Relaxed crystal structures

Lu3RuRhIn4 (P-6), relaxed in r2SCAN:
{"group": "P-6", "cell": {"a": 7.943, "c": 3.508}, "sites": [["Lu", "3j", 0.0387, 0.4062, 0], ["Ru", "1a", 0, 0, 0], ["Rh", "1d", "1/3", "2/3", 0.5], ["In", "1f", "2/3", "1/3", 0.5], ["In", "3k", 0.2713, 0.2651, 0.5]]}

LuRh2 (Fd-3m), relaxed in r2SCAN:
{"group": "Fd-3m", "origin": 2, "cell": {"a": 7.415}, "sites": [["Lu", "8a", 0.125, 0.125, 0.125], ["Rh", "16d", 0.5, 0.5, 0.5]]}

LuRu2 (P63/mmc), relaxed in r2SCAN:
{"group": "P6_3/mmc", "cell": {"a": 5.178, "c": 8.781}, "sites": [["Lu", "4f", "1/3", "2/3", 0.0671], ["Ru", "2a", 0, 0, 0], ["Ru", "6h", 0.8284, 0.6568, 0.25]]}

LuRh5 (P6/mmm), relaxed in r2SCAN:
{"group": "P6/mmm", "cell": {"a": 5.136, "c": 4.3}, "sites": [["Lu", "1a", 0, 0, 0], ["Rh", "2c", "1/3", "2/3", 0], ["Rh", "3g", 0.5, 0, 0.5]]}

LuRh3In2 (P6/mmm), relaxed in r2SCAN:
{"group": "P6/mmm", "cell": {"a": 5.644, "c": 4.143}, "sites": [["Lu", "1a", 0, 0, 0], ["In", "2c", "1/3", "2/3", 0], ["Rh", "3g", 0.5, 0, 0.5]]}

Lu2Rh17 (R-3m), relaxed in r2SCAN:
{"group": "R-3m", "cell": {"a": 8.856, "c": 12.983}, "sites": [["Lu", "6c", 0, 0, 0.3349], ["Rh", "6c", 0, 0, 0.1001], ["Rh", "9d", 0.5, 0, 0.5], ["Rh", "18f", 0.3, 0, 0], ["Rh", "18h", 0.4981, 0.5019, 0.1513]]}

Lu2Rh15In2 (R-3m), relaxed in r2SCAN:
{"group": "R-3m", "cell": {"a": 8.907, "c": 13.285}, "sites": [["Lu", "6c", 0, 0, 0.3548], ["In", "6c", 0, 0, 0.1051], ["Rh", "9d", 0.5, 0, 0.5], ["Rh", "18f", 0.3082, 0, 0], ["Rh", "18h", 0.4972, 0.5028, 0.152]]}

LuRhIn5 (P4/mmm), relaxed in r2SCAN:
{"group": "P4/mmm", "cell": {"a": 4.605, "c": 7.37}, "sites": [["Lu", "1a", 0, 0, 0], ["Rh", "1b", 0, 0, 0.5], ["In", "1c", 0.5, 0.5, 0], ["In", "4i", 0, 0.5, 0.2986]]}

Lu2Ru2Rh15 (R-3m), relaxed in r2SCAN:
{"group": "R-3m", "cell": {"a": 8.804, "c": 13.119}, "sites": [["Lu", "6c", 0, 0, 0.3423], ["Ru", "6c", 0, 0, 0.0868], ["Rh", "9d", 0.5, 0, 0.5], ["Rh", "18f", 0.309, 0, 0], ["Rh", "18h", 0.5004, 0.4996, 0.1565]]}

LuRh2In2 (I4/mmm), relaxed in r2SCAN:
{"group": "I4/mmm", "cell": {"a": 4.412, "c": 10.667}, "sites": [["Lu", "2a", 0, 0, 0], ["Rh", "4d", 0, 0.5, 0.25], ["In", "4e", 0, 0, 0.374]]}

Lu2Rh14In3 (R-3m), relaxed in r2SCAN:
{"group": "R-3m", "cell": {"a": 9.003, "c": 13.399}, "sites": [["Lu", "6c", 0, 0, 0.3473], ["Rh", "6c", 0, 0, 0.0967], ["In", "9d", 0.5, 0, 0.5], ["Rh", "18f", 0.3049, 0, 0], ["Rh", "18h", 0.4914, 0.5086, 0.1571]]}
